Relaxed surfaces of Y3SiO (Pnma)

Miller indices refer to the conventional cell with roughly a = 7.2 Å, b = 9.2 Å, c = 6.2 Å. A slab's termination, or an adsorbate's site, needn't be the most stable one. Unless it was free, the lattice is the bulk crystal's, which may come from another functional.

A (102) slab (16 O, 16 Si and 48 Y atoms, net moment 19.4 μB), relaxed in r2SCAN:
80
Lattice="9.1581 0 0 0 15.832 0 0 0 26.7917" pbc="T T F"
Si 2.292 11.114 7.837
O 4.366 2.605 8.284
Y 2.275 2.479 8.454
Y 0.433 13.087 8.605
Y 4.098 13.151 8.634
Si 2.202 15.401 8.551
Y 2.34 6.757 8.674
Y 5.09 4.492 8.983
Y 8.713 4.701 9.007
O 0.057 7.079 9.156
O 4.564 7.079 9.187
Y 0.471 9.479 9.211
Y 4.123 9.525 9.221
Y 5.031 0.84 9.45
Si 6.824 14.263 9.496
Y 8.681 0.609 9.568
Y 6.853 7.5 9.656
Y 6.858 11.411 10.117
Si 6.972 2.85 10.435
Si 2.316 4.632 10.466
O 4.609 11.528 10.495
O 9.119 11.541 10.489
Y 2.293 11.721 11.221
Si 2.303 8.865 11.342
Y 2.329 15.742 11.394
Y 0.484 6.596 11.589
Y 4.123 6.586 11.601
O 9.155 0.335 11.858
O 4.612 0.386 11.903
Y 0.517 2.914 11.933
Y 5.078 13.748 11.873
Y 8.683 13.71 11.864
Y 4.08 2.898 12.047
Y 6.861 0.9 12.487
Y 5.003 9.89 12.487
Y 8.734 9.887 12.45
Y 6.877 4.834 12.61
Si 6.862 7.671 12.602
O 9.156 4.933 13.383
O 4.577 4.951 13.408
Si 6.871 11.963 13.361
Si 2.292 13.753 13.431
Si 2.283 2.213 14.19
Y 2.298 5.049 14.182
Y 2.282 8.984 14.304
Y 0.424 15.826 14.305
Y 4.155 15.829 14.341
Y 8.659 6.986 14.745
Y 5.096 6.97 14.858
O 0.033 9.498 14.888
O 4.576 9.549 14.934
Y 0.499 11.968 14.918
Y 4.104 12.006 14.927
Y 5.063 3.288 15.203
Y 8.702 3.298 15.19
Si 6.882 1.019 15.45
Y 6.908 9.974 15.398
Y 6.872 13.995 15.571
Si 6.895 5.252 16.326
O 0.03 14.188 16.297
O 4.54 14.175 16.303
Si 2.393 7.034 16.357
Y 2.279 14.305 16.675
Y 2.274 2.384 17.136
Y 4.102 9.275 17.224
Y 0.452 9.044 17.342
Si 2.245 11.453 17.295
Y 5.05 0.405 17.581
Y 8.702 0.359 17.571
O 4.636 2.805 17.636
O 9.143 2.805 17.605
Y 4.134 5.183 17.784
Y 0.511 5.392 17.809
Y 6.919 3.127 18.118
Si 6.781 10.315 18.241
Y 5.012 12.628 18.187
Y 8.677 12.565 18.157
Y 6.854 7.405 18.338
O 8.945 7.279 18.508
Si 6.871 14.602 18.954

A (121) slab (16 O, 16 Si and 48 Y atoms, net moment 19.5 μB), relaxed in r2SCAN:
80
Lattice="9.5919 0 0 -1.4348 13.1839 0 0 0 27.9176" pbc="T T F"
Y 0.025 1.345 7.846
Y 5.082 11.605 7.884
Y 4.37 5.066 7.988
Y -0.279 7.499 8.068
Y 2.59 9.553 8.297
Si 2.327 6.806 8.579
Si 6.673 6.652 8.657
Y 7.453 3.916 8.759
Y 3.377 2.07 9.108
O 5.36 3.23 9.092
O 0.311 9.43 9.057
O 1.142 2.498 9.175
O 4.766 9.728 9.176
Si 2.776 12.563 9.249
Si 7.276 12.336 9.532
Y 7.072 9.428 9.791
Y 6.597 0.977 10.233
Y 1.276 4.622 10.182
Y 0.302 11.409 10.197
Y 4.523 7.477 10.387
Y 1.082 8.1 11.013
Y 0.505 1.384 11.122
Y 4.178 10.888 11.078
Y 5.179 4.07 11.287
Y 7.908 6.286 11.414
Si 7.947 3.369 11.543
Y 3.84 0.374 12.194
Si 2.647 3.01 12.168
O 0.71 6.069 12.264
O 5.534 6.141 12.31
O 0.057 12.661 12.286
O 4.842 12.775 12.323
Si 8.399 9.22 12.424
Y 7.214 11.888 12.463
Si 3.146 8.849 12.865
Y 3.048 5.966 13.089
Y 5.828 8.2 13.459
Y 1.023 10.734 13.52
Y 6.923 1.476 13.649
Y 0.352 3.993 13.59
Y 6.596 4.858 14.328
Y 0.025 7.376 14.268
Y 4.49 11.301 14.397
Y 1.12 0.651 14.459
Y 3.9 2.886 14.828
Si 3.803 0.002 15.053
Y 7.891 10.147 15.455
Si 6.706 12.815 15.494
O 1.414 2.71 15.608
O 0.671 9.26 15.595
O 5.456 9.374 15.631
O 6.238 2.782 15.653
Y 3.108 8.477 15.724
Si 4.301 5.841 15.75
Si 8.593 5.482 16.375
Y 8.632 2.565 16.503
Y 1.769 4.781 16.631
Y 6.443 7.467 16.795
Y 1.335 11.147 16.84
Y 5.866 0.751 16.905
Y 2.425 1.375 17.53
Y 5.672 4.229 17.736
Y 0.351 7.874 17.684
Y 5.212 10.626 17.721
Y 8.033 12.607 18.126
Si 7.83 9.7 18.386
O 5.806 6.353 18.743
Si 2.737 9.472 18.668
O 0.747 12.307 18.741
O 1.588 5.621 18.825
Y 3.571 6.781 18.81
O 5.202 12.605 18.86
Y -0.505 4.935 19.159
Si 4.621 2.045 19.339
Si 0.275 2.2 19.261
Y 2.923 12.482 19.62
Y 7.227 1.352 19.85
Y 2.579 3.785 19.93
Y 0.431 10.43 20.034
Y 6.923 7.507 20.072

A (011) slab (8 O, 8 Si and 24 Y atoms, net moment 7.9 μB), relaxed in r2SCAN with the first 14 atoms held:
40
Lattice="7.2721 0 0 0 11.0901 0 0 0 25.1923" pbc="T T F"
Y 3.433 3.511 10.958
Y 0.203 9.056 10.958
O 0 0.254 11.668
O 3.636 5.799 11.668
Y 7.069 2.542 12.377
Y 3.839 8.087 12.377
Y 2.283 0.037 12.815
Y 1.353 5.582 12.815
Si 4.443 1.945 13.252
Si 6.465 7.49 13.252
Y 4.989 5.025 13.631
Y 5.919 10.57 13.631
O 0 4.035 14.25
O 3.636 9.58 14.25
Y 2.501 3.443 7.789
Y 1.136 8.988 7.789
Si 4.389 5.434 8.041
Si 6.519 10.979 8.041
Y 5.87 2.915 8.435
Y 5.038 8.46 8.435
O 3.652 2.127 9.115
O 7.256 7.672 9.115
Y 1.303 0.955 9.718
Y 2.333 6.5 9.718
Si 0.811 4.004 10.005
Si 2.825 9.549 10.005
Y 4.904 0.443 10.391
Y 6.004 5.988 10.391
Y 2.207 3.014 14.85
Y 1.429 8.559 14.85
Si 0.838 0.485 15.253
Si 2.798 6.03 15.253
Y 6.003 2.462 15.62
Y 4.906 8.008 15.62
Y 3.524 0.159 16.115
Y 0.112 5.704 16.115
O 3.859 2.372 16.575
O 7.049 7.917 16.575
Y 3.868 4.362 17.313
Y 7.04 9.907 17.313
